Relaxed crystal structures

ScNi4Sn (F-43m), relaxed in PBE:
{"group": "F-43m", "cell": {"a": 6.913}, "sites": [["Sc", "4a", 0, 0, 0], ["Ni", "16e", 0.625, 0.625, 0.625], ["Sn", "4c", 0.25, 0.25, 0.25]]}

ScNi4B (P6/mmm), relaxed in PBE:
{"group": "P6/mmm", "cell": {"a": 4.863, "c": 6.903}, "sites": [["Sc", "1a", 0, 0, 0], ["Sc", "1b", 0, 0, 0.5], ["Ni", "2c", "1/3", "2/3", 0], ["B", "2d", "1/3", "2/3", 0.5], ["Ni", "6i", 0.5, 0, 0.2919]]}

ScNi3B2 (P6/mmm), relaxed in PBE:
{"group": "P6/mmm", "cell": {"a": 4.846, "c": 3.108}, "sites": [["Sc", "1a", 0, 0, 0], ["B", "2c", "1/3", "2/3", 0], ["Ni", "3g", 0.5, 0, 0.5]]}

Ni3Sn (P63/mmc), relaxed in PBE:
{"group": "P6_3/mmc", "cell": {"a": 5.313, "c": 4.256}, "sites": [["Sn", "2c", "1/3", "2/3", 0.25], ["Ni", "6h", 0.8406, 0.6812, 0.25]]}

Sc3Nb2Ni15 (R-3m), relaxed in PBE:
{"group": "R-3m", "cell": {"a": 5.22, "c": 31.946}, "sites": [["Sc", "3a", 0, 0, 0], ["Sc", "6c", 0, 0, 0.2001], ["Nb", "6c", 0, 0, 0.4007], ["Ni", "9e", 0.5, 0, 0], ["Ni", "18h", 0.4984, 0.5016, 0.2011], ["Ni", "18h", 0.4997, 0.5003, 0.3996]]}

Sc3V2Ni15 (R-3m), relaxed in PBE:
{"group": "R-3m", "cell": {"a": 5.154, "c": 31.521}, "sites": [["Sc", "3a", 0, 0, 0], ["Sc", "6c", 0, 0, 0.1988], ["V", "6c", 0, 0, 0.3998], ["Ni", "9e", 0.5, 0, 0], ["Ni", "18h", 0.4958, 0.5042, 0.2027], ["Ni", "18h", 0.4988, 0.5012, 0.3996]]}
